Relaxed structures from a DFT study of interstitial F at the coincidence interface of RuAl(110) with Ti-terminated TiN(111)

They can include metastable forms and reference structures, such as a clean host or a free molecule. Learned potentials proposed many of the starting structures, and made any amorphous part.

A slab (Al78FN63Ru78Ti84, net moment 17 μB), relaxed in r2SCAN with the first 68 atoms held:
304
Lattice="-2.9827 8.4365 0 -17.8964 -4.2182 0 0 0 33.09" pbc="T T F"
N -14.542 -3.151 12.512
N -12.57 -0.913 12.497
N -15.535 -0.338 12.491
N -18.515 0.248 12.505
N -10.617 1.309 12.548
N -13.598 1.882 12.526
N -16.556 2.457 12.535
N -11.647 4.104 12.512
N -14.607 4.693 12.485
N -3.623 5.074 12.537
N -17.485 -2.55 12.551
N -9.612 -1.518 12.564
N -4.587 0.071 12.612
N -7.617 0.705 12.587
N -2.596 2.283 12.603
N -5.631 2.909 12.602
N -19.497 3.048 12.554
N -8.658 3.514 12.564
N -6.622 5.694 12.595
N -9.627 6.313 12.62
N -4.571 7.875 12.579
Ti -11.995 2.434 13.645
Ti -12.896 -2.577 13.671
Ti -15.791 -1.997 13.681
Ti -18.78 -1.41 13.663
Ti -7.98 -0.923 13.706
Ti -10.929 -0.317 13.71
Ti -13.887 0.222 13.735
Ti -16.855 0.752 13.744
Ti -19.837 1.321 13.712
Ti -8.972 1.828 13.741
Ti -14.958 3.036 13.662
Ti -3.946 3.429 13.73
Ti -17.883 3.623 13.701
Ti -20.792 4.231 13.72
Ti -12.997 5.222 13.688
Ti -4.922 6.165 13.694
Ti -7.95 6.827 13.738
Ti -2.849 0.608 13.771
Ti -5.904 1.201 13.764
Ti -7.011 4.033 13.758
Ti -10.038 4.619 13.76
Ru -15.47 -3.628 15.797
Ru -12.335 0.42 15.821
Ru -9.36 0.365 15.821
Ru -15.378 0.53 15.838
Ru -18.414 0.641 15.845
Ru -15.34 4.634 15.788
Ru -6.486 0.363 15.936
Ru -0.652 0.641 15.897
Ru -12.19 4.625 15.875
Ru -6.302 4.822 15.922
Ru -3.452 4.836 15.864
Al -13.932 -1.593 16.047
Ru -3.638 0.549 16
Ru -9.165 4.659 15.965
Al -10.859 -1.746 16.077
Al -17.003 -1.483 16.068
Al -13.752 2.548 16.07
Al -10.732 2.527 16.069
Al -7.798 2.546 16.138
Al -16.845 2.63 16.089
Al -2.088 2.718 16.123
Al -19.919 2.755 16.115
Al -7.808 -1.767 16.24
Al -4.996 2.647 16.172
Al -4.99 6.977 16.248
Al -7.888 6.814 16.363
Ti -17.89 -4.203 6.53
Ti -12.9 -2.586 6.5
Ti -15.892 -1.992 6.507
Ti -18.881 -1.392 6.531
Ti -7.923 -0.964 6.541
Ti -10.908 -0.364 6.515
Ti -13.898 0.226 6.501
Ti -16.889 0.818 6.508
Ti -19.877 1.419 6.528
Ti -8.919 1.845 6.538
Ti -11.9 2.445 6.516
Ti -14.89 3.041 6.504
Ti -17.882 3.633 6.511
Ti -9.914 4.658 6.541
Ti -12.896 5.257 6.517
Ti -4.96 6.248 6.55
Ti -2.974 0.623 6.55
Ti -5.945 1.236 6.554
Ti -3.969 3.437 6.551
Ti -6.941 4.049 6.556
Ti -7.932 6.863 6.556
N -16.224 -3.674 7.629
N -11.242 -2.048 7.623
N -14.23 -1.455 7.616
N -17.218 -0.861 7.63
N -9.254 0.165 7.648
N -12.239 0.762 7.623
N -15.228 1.354 7.615
N -18.214 1.952 7.63
N -10.25 2.979 7.647
N -13.235 3.574 7.622
N -16.222 4.166 7.616
N -11.243 5.792 7.648
N -6.275 -0.438 7.674
N -1.311 1.149 7.656
N -4.291 1.76 7.676
N -7.271 2.373 7.672
N -2.307 3.96 7.653
N -5.289 4.572 7.675
N -8.266 5.185 7.672
N -3.3 6.775 7.656
N -6.281 7.387 7.677
Ti -14.565 -3.139 8.823
Ti -17.542 -2.546 8.846
Ti -9.59 -1.515 8.845
Ti -12.573 -0.921 8.824
Ti -15.559 -0.326 8.828
Ti -18.543 0.272 8.846
Ti -10.586 1.294 8.848
Ti -13.571 1.888 8.825
Ti -16.552 2.481 8.828
Ti -19.532 3.083 8.848
Ti -14.569 4.705 8.827
Ti -4.623 0.086 8.899
Ti -7.605 0.695 8.877
Ti -2.628 2.278 8.875
Ti -5.613 2.891 8.889
Ti -8.599 3.507 8.881
Ti -11.586 4.111 8.85
Ti -3.628 5.094 8.871
Ti -6.613 5.707 8.886
Ti -9.594 6.317 8.874
Ti -4.621 7.908 8.875
N -12.906 -2.599 10.071
N -15.878 -2.01 10.081
N -18.864 -1.41 10.103
N -7.937 -0.978 10.125
N -10.921 -0.377 10.089
N -13.901 0.212 10.071
N -2.961 0.61 10.137
N -16.877 0.803 10.078
N -5.95 1.226 10.148
N -19.859 1.403 10.101
N -8.936 1.835 10.119
N -11.922 2.431 10.083
N -14.906 3.019 10.069
N -3.962 3.416 10.127
N -17.876 3.614 10.081
N -6.954 4.036 10.137
N -20.852 4.217 10.106
N -9.935 4.65 10.119
N -12.913 5.249 10.086
N -4.95 6.236 10.129
N -7.938 6.85 10.146
Ti -16.206 -3.687 11.35
Ti -11.242 -2.051 11.326
Ti -14.215 -1.462 11.312
Ti -17.205 -0.879 11.325
Ti -12.261 0.762 11.333
Ti -15.223 1.345 11.343
Ti -10.28 2.971 11.347
Ti -13.266 3.564 11.31
Ti -16.227 4.158 11.315
Ti -6.28 -0.448 11.389
Ti -9.279 0.17 11.362
Ti -1.287 1.131 11.378
Ti -4.27 1.754 11.418
Ti -18.197 1.917 11.35
Ti -7.277 2.36 11.392
Ti -2.309 3.938 11.36
Ti -5.303 4.562 11.386
Ti -8.296 5.195 11.407
Ti -11.267 5.785 11.373
Ti -3.272 6.752 11.365
Ti -6.266 7.378 11.399
Al -16.866 4.732 18.045
Al -16.9 -3.651 18.084
Ru -15.395 -1.578 18.087
Ru -12.377 -1.641 18.08
Ru -18.389 -1.537 18.133
Al -10.865 0.448 18.071
Al -16.879 0.545 18.071
Al -13.86 0.483 18.058
Ru -15.347 2.603 18.096
Ru -12.338 2.562 18.107
Ru -9.368 2.568 18.145
Ru -18.372 2.663 18.111
Al -13.842 4.673 18.063
Al -1.975 4.784 18.1
Ru -9.385 -1.673 18.152
Al -7.917 0.464 18.155
Al -4.971 0.513 18.222
Al -1.993 0.569 18.17
Ru -6.416 2.606 18.186
Ru -3.461 2.656 18.174
Al -10.84 4.656 18.154
Al -7.856 4.698 18.213
Al -4.915 4.752 18.171
Ru -3.455 6.901 18.182
Ru -9.395 6.783 18.278
Ru -6.411 6.862 18.279
Al -16.863 -1.58 20.227
Al -13.877 -1.605 20.203
Al -10.897 -1.628 20.236
Ru -18.356 0.533 20.217
Ru -15.366 0.51 20.196
Ru -12.378 0.485 20.2
Ru -9.409 0.479 20.242
Ru -0.455 0.542 20.241
Al -16.857 2.625 20.214
Al -13.865 2.599 20.215
Ru -18.351 4.743 20.197
Ru -15.365 4.714 20.19
Ru -12.381 4.692 20.232
Al -7.93 -1.628 20.317
Ru -6.434 0.495 20.291
Ru -3.443 0.528 20.291
Al -19.838 2.644 20.261
Al -10.881 2.591 20.252
Al -7.911 2.598 20.29
Al -4.931 2.624 20.3
Al -1.953 2.642 20.269
Ru -9.391 4.699 20.29
Ru -6.406 4.728 20.299
Ru -3.434 4.752 20.261
Al -4.913 6.856 20.333
Al -7.907 6.831 20.359
Al -16.848 -3.698 22.331
Ru -15.362 -1.597 22.333
Ru -12.389 -1.61 22.339
Al -16.855 0.513 22.318
Al -13.876 0.503 22.309
Al -10.902 0.497 22.336
Ru -15.367 2.613 22.332
Ru -12.388 2.607 22.345
Al -16.856 4.726 22.312
Al -13.883 4.713 22.325
Ru -18.344 -1.589 22.358
Ru -9.416 -1.618 22.382
Al -7.923 0.496 22.376
Al -4.934 0.51 22.387
Al -1.935 0.52 22.367
Ru -18.342 2.624 22.351
Ru -9.402 2.608 22.385
Ru -6.424 2.618 22.407
Ru -3.434 2.628 22.391
Al -10.893 4.711 22.377
Al -7.908 4.723 22.414
Al -4.926 4.734 22.403
Al -1.936 4.737 22.352
Ru -9.41 6.822 22.417
Ru -6.413 6.837 22.422
Ru -3.422 6.847 22.392
Al -16.847 -1.597 24.446
Al -13.878 -1.607 24.441
Ru -18.339 0.511 24.441
Ru -15.365 0.506 24.422
Ru -12.397 0.499 24.427
Al -16.853 2.615 24.448
Al -13.88 2.611 24.44
Ru -18.343 4.728 24.429
Ru -15.37 4.717 24.428
Ru -12.397 4.718 24.45
Al -10.912 -1.613 24.465
Al -7.917 -1.604 24.494
Ru -9.425 0.495 24.456
Ru -6.425 0.503 24.477
Ru -3.42 0.513 24.468
Ru -0.434 0.515 24.452
Al -19.825 2.62 24.472
Al -10.91 2.614 24.453
Al -7.921 2.603 24.499
Al -4.921 2.626 24.492
Al -1.93 2.623 24.471
Ru -9.398 4.726 24.526
Ru -6.43 4.733 24.542
Ru -3.422 4.732 24.471
Al -7.909 6.842 24.509
Al -4.92 6.84 24.496
Al -16.844 -3.71 26.535
Ru -15.361 -1.604 26.541
Al -16.843 0.513 26.526
Al -13.882 0.501 26.52
Al -10.947 0.457 26.534
Al -4.886 0.549 26.534
Al -1.92 0.524 26.542
Ru -15.362 2.617 26.54
Ru -12.395 2.605 26.546
Al -16.862 4.712 26.523
Al -13.882 4.725 26.538
Al -10.92 4.725 26.546
Al -1.923 4.74 26.55
Ru -18.328 -1.59 26.555
Ru -12.408 -1.624 26.553
Ru -9.416 -1.61 26.563
Al -7.932 0.499 26.555
Ru -9.475 2.544 26.566
Ru -18.341 2.619 26.557
Ru -6.395 2.563 26.585
Ru -3.403 2.633 26.576
Al -7.935 4.547 26.63
Al -4.903 4.712 26.563
Ru -3.429 6.841 26.569
Ru -9.396 6.912 26.596
Ru -6.4 6.901 26.605
F -7.924 5.632 28.026

A slab (Al78FN63Ru78Ti84, net moment 16.9 μB), relaxed in r2SCAN with the first 68 atoms held:
304
Lattice="-2.9827 8.4365 0 -17.8964 -4.2182 0 0 0 33.09" pbc="T T F"
N -14.542 -3.151 12.512
N -12.57 -0.913 12.497
N -15.535 -0.338 12.491
N -18.515 0.248 12.505
N -10.617 1.309 12.548
N -13.598 1.882 12.526
N -16.556 2.457 12.535
N -11.647 4.104 12.512
N -14.607 4.693 12.485
N -3.623 5.074 12.537
N -17.485 -2.55 12.551
N -9.612 -1.518 12.564
N -4.587 0.071 12.612
N -7.617 0.705 12.587
N -2.596 2.283 12.603
N -5.631 2.909 12.602
N -19.497 3.048 12.554
N -8.658 3.514 12.564
N -6.622 5.694 12.595
N -9.627 6.313 12.62
N -4.571 7.875 12.579
Ti -11.995 2.434 13.645
Ti -12.896 -2.577 13.671
Ti -15.791 -1.997 13.681
Ti -18.78 -1.41 13.663
Ti -7.98 -0.923 13.706
Ti -10.929 -0.317 13.71
Ti -13.887 0.222 13.735
Ti -16.855 0.752 13.744
Ti -19.837 1.321 13.712
Ti -8.972 1.828 13.741
Ti -14.958 3.036 13.662
Ti -3.946 3.429 13.73
Ti -17.883 3.623 13.701
Ti -20.792 4.231 13.72
Ti -12.997 5.222 13.688
Ti -4.922 6.165 13.694
Ti -7.95 6.827 13.738
Ti -2.849 0.608 13.771
Ti -5.904 1.201 13.764
Ti -7.011 4.033 13.758
Ti -10.038 4.619 13.76
Ru -15.47 -3.628 15.797
Ru -12.335 0.42 15.821
Ru -9.36 0.365 15.821
Ru -15.378 0.53 15.838
Ru -18.414 0.641 15.845
Ru -15.34 4.634 15.788
Ru -6.486 0.363 15.936
Ru -0.652 0.641 15.897
Ru -12.19 4.625 15.875
Ru -6.302 4.822 15.922
Ru -3.452 4.836 15.864
Al -13.932 -1.593 16.047
Ru -3.638 0.549 16
Ru -9.165 4.659 15.965
Al -10.859 -1.746 16.077
Al -17.003 -1.483 16.068
Al -13.752 2.548 16.07
Al -10.732 2.527 16.069
Al -7.798 2.546 16.138
Al -16.845 2.63 16.089
Al -2.088 2.718 16.123
Al -19.919 2.755 16.115
Al -7.808 -1.767 16.24
Al -4.996 2.647 16.172
Al -4.99 6.977 16.248
Al -7.888 6.814 16.363
Ti -17.89 -4.203 6.53
Ti -12.9 -2.586 6.5
Ti -15.892 -1.992 6.508
Ti -18.881 -1.392 6.531
Ti -7.923 -0.964 6.541
Ti -10.908 -0.364 6.515
Ti -13.898 0.226 6.501
Ti -16.889 0.818 6.508
Ti -19.877 1.419 6.528
Ti -8.919 1.845 6.538
Ti -11.9 2.445 6.516
Ti -14.89 3.041 6.504
Ti -17.882 3.633 6.511
Ti -9.914 4.658 6.541
Ti -12.896 5.257 6.517
Ti -4.96 6.248 6.55
Ti -2.974 0.623 6.551
Ti -5.945 1.236 6.554
Ti -3.969 3.437 6.551
Ti -6.941 4.049 6.556
Ti -7.932 6.863 6.556
N -16.224 -3.674 7.629
N -11.242 -2.048 7.623
N -14.23 -1.455 7.616
N -17.218 -0.861 7.63
N -9.254 0.165 7.648
N -12.239 0.762 7.623
N -15.228 1.354 7.615
N -18.214 1.952 7.63
N -10.25 2.979 7.647
N -13.235 3.574 7.622
N -16.222 4.166 7.616
N -11.243 5.792 7.648
N -6.276 -0.438 7.675
N -1.311 1.149 7.657
N -4.291 1.76 7.676
N -7.271 2.373 7.672
N -2.307 3.96 7.653
N -5.289 4.572 7.675
N -8.266 5.185 7.672
N -3.3 6.775 7.656
N -6.281 7.387 7.677
Ti -14.565 -3.139 8.823
Ti -17.542 -2.546 8.846
Ti -9.59 -1.515 8.845
Ti -12.573 -0.921 8.824
Ti -15.559 -0.326 8.828
Ti -18.543 0.272 8.846
Ti -10.586 1.294 8.848
Ti -13.571 1.888 8.825
Ti -16.552 2.481 8.828
Ti -19.532 3.083 8.848
Ti -14.569 4.705 8.827
Ti -4.623 0.087 8.899
Ti -7.605 0.695 8.877
Ti -2.628 2.278 8.875
Ti -5.613 2.891 8.889
Ti -8.599 3.507 8.881
Ti -11.586 4.111 8.85
Ti -3.628 5.094 8.871
Ti -6.613 5.707 8.886
Ti -9.594 6.317 8.874
Ti -4.621 7.908 8.875
N -12.906 -2.599 10.072
N -15.878 -2.01 10.081
N -18.864 -1.41 10.103
N -7.937 -0.978 10.125
N -10.921 -0.377 10.089
N -13.901 0.212 10.071
N -2.961 0.61 10.137
N -16.877 0.803 10.078
N -5.95 1.226 10.148
N -19.859 1.403 10.101
N -8.936 1.835 10.119
N -11.922 2.431 10.083
N -14.906 3.019 10.069
N -3.962 3.416 10.127
N -17.876 3.614 10.081
N -6.954 4.036 10.137
N -20.852 4.217 10.106
N -9.935 4.65 10.119
N -12.913 5.249 10.086
N -4.951 6.236 10.129
N -7.938 6.85 10.146
Ti -16.206 -3.687 11.35
Ti -11.242 -2.051 11.326
Ti -14.215 -1.462 11.312
Ti -17.205 -0.879 11.325
Ti -12.261 0.762 11.334
Ti -15.223 1.345 11.343
Ti -10.28 2.971 11.347
Ti -13.266 3.564 11.31
Ti -16.226 4.158 11.315
Ti -6.28 -0.448 11.389
Ti -9.279 0.17 11.362
Ti -1.287 1.131 11.378
Ti -4.27 1.754 11.418
Ti -18.197 1.917 11.35
Ti -7.277 2.36 11.392
Ti -2.31 3.938 11.36
Ti -5.303 4.562 11.386
Ti -8.296 5.195 11.406
Ti -11.267 5.785 11.373
Ti -3.272 6.752 11.365
Ti -6.266 7.378 11.399
Al -16.897 -3.652 18.09
Ru -15.394 -1.579 18.089
Ru -12.378 -1.641 18.081
Ru -18.387 -1.537 18.135
Al -10.867 0.449 18.07
Al -16.878 0.545 18.074
Al -13.861 0.484 18.06
Ru -15.348 2.604 18.097
Ru -12.34 2.562 18.107
Ru -9.369 2.567 18.143
Ru -18.371 2.663 18.113
Al -16.867 4.732 18.05
Al -13.846 4.673 18.064
Al -1.972 4.784 18.099
Ru -9.387 -1.673 18.152
Al -7.918 0.464 18.152
Al -4.969 0.513 18.22
Al -1.989 0.568 18.172
Ru -6.415 2.605 18.184
Ru -3.458 2.655 18.173
Al -10.844 4.656 18.152
Al -7.854 4.698 18.207
Al -4.912 4.752 18.166
Ru -3.453 6.902 18.183
Ru -9.396 6.783 18.277
Ru -6.41 6.863 18.278
Al -16.862 -1.58 20.232
Al -13.878 -1.605 20.205
Al -10.901 -1.626 20.237
Ru -18.355 0.532 20.22
Ru -15.366 0.511 20.201
Ru -12.379 0.486 20.201
Ru -9.409 0.479 20.238
Ru -0.451 0.542 20.25
Al -16.857 2.625 20.218
Al -13.868 2.6 20.219
Al -10.883 2.591 20.247
Ru -18.35 4.744 20.21
Ru -15.368 4.716 20.199
Ru -12.388 4.695 20.23
Al -7.932 -1.628 20.314
Ru -6.433 0.493 20.286
Ru -3.441 0.527 20.291
Al -19.836 2.643 20.265
Al -7.91 2.598 20.286
Al -4.928 2.623 20.296
Al -1.951 2.64 20.272
Ru -9.393 4.699 20.278
Ru -6.404 4.725 20.288
Ru -3.43 4.749 20.256
Al -4.911 6.856 20.331
Al -7.906 6.83 20.357
Ru -15.363 -1.601 22.339
Ru -12.391 -1.612 22.341
Al -16.855 0.513 22.322
Al -13.875 0.506 22.312
Al -10.898 0.497 22.335
Ru -15.37 2.617 22.338
Ru -12.385 2.609 22.345
Al -16.857 4.726 22.34
Al -13.891 4.714 22.343
Al -1.939 4.736 22.35
Al -16.843 -3.701 22.356
Ru -18.343 -1.592 22.365
Ru -9.419 -1.616 22.378
Al -7.923 0.496 22.369
Al -4.932 0.506 22.388
Al -1.938 0.519 22.372
Ru -18.341 2.625 22.357
Ru -9.403 2.607 22.378
Ru -6.419 2.613 22.399
Ru -3.435 2.622 22.393
Al -10.9 4.714 22.357
Al -7.907 4.721 22.385
Al -4.918 4.732 22.38
Ru -9.41 6.825 22.413
Ru -6.412 6.839 22.422
Ru -3.425 6.848 22.392
Al -13.873 -1.594 24.445
Ru -18.352 0.503 24.44
Ru -15.365 0.504 24.421
Ru -12.381 0.504 24.425
Al -13.875 2.62 24.437
Ru -12.391 4.721 24.448
Al -16.842 -1.597 24.455
Al -10.912 -1.605 24.46
Al -7.922 -1.607 24.489
Ru -9.405 0.501 24.456
Ru -6.425 0.503 24.475
Ru -3.431 0.507 24.478
Ru -0.445 0.515 24.46
Al -19.834 2.623 24.463
Al -16.856 2.607 24.453
Al -10.897 2.613 24.459
Al -7.914 2.614 24.489
Al -4.927 2.612 24.496
Al -1.941 2.613 24.479
Ru -18.331 4.736 24.487
Ru -15.384 4.728 24.483
Ru -9.408 4.718 24.47
Ru -6.417 4.722 24.48
Ru -3.432 4.724 24.463
Al -7.913 6.831 24.511
Al -4.918 6.835 24.502
Al -16.852 -3.718 26.534
Al -16.85 0.499 26.523
Al -13.846 0.548 26.49
Al -10.904 0.519 26.526
Ru -18.386 2.549 26.55
Ru -15.337 2.57 26.539
Ru -12.377 2.63 26.548
Al -13.874 4.714 26.53
Al -1.96 4.68 26.544
Ru -18.33 -1.606 26.553
Ru -9.429 -1.599 26.559
Ru -15.344 -1.531 26.555
Ru -12.393 -1.543 26.566
Al -7.927 0.51 26.555
Al -4.935 0.494 26.562
Al -1.925 0.502 26.563
Ru -9.413 2.623 26.569
Ru -6.421 2.614 26.583
Ru -3.436 2.597 26.584
Al -16.867 4.555 26.597
Al -10.907 4.74 26.551
Al -7.914 4.73 26.562
Al -4.919 4.721 26.561
Ru -9.421 6.836 26.589
Ru -6.413 6.834 26.591
Ru -3.416 6.825 26.574
F -13.87 -2.805 28.003
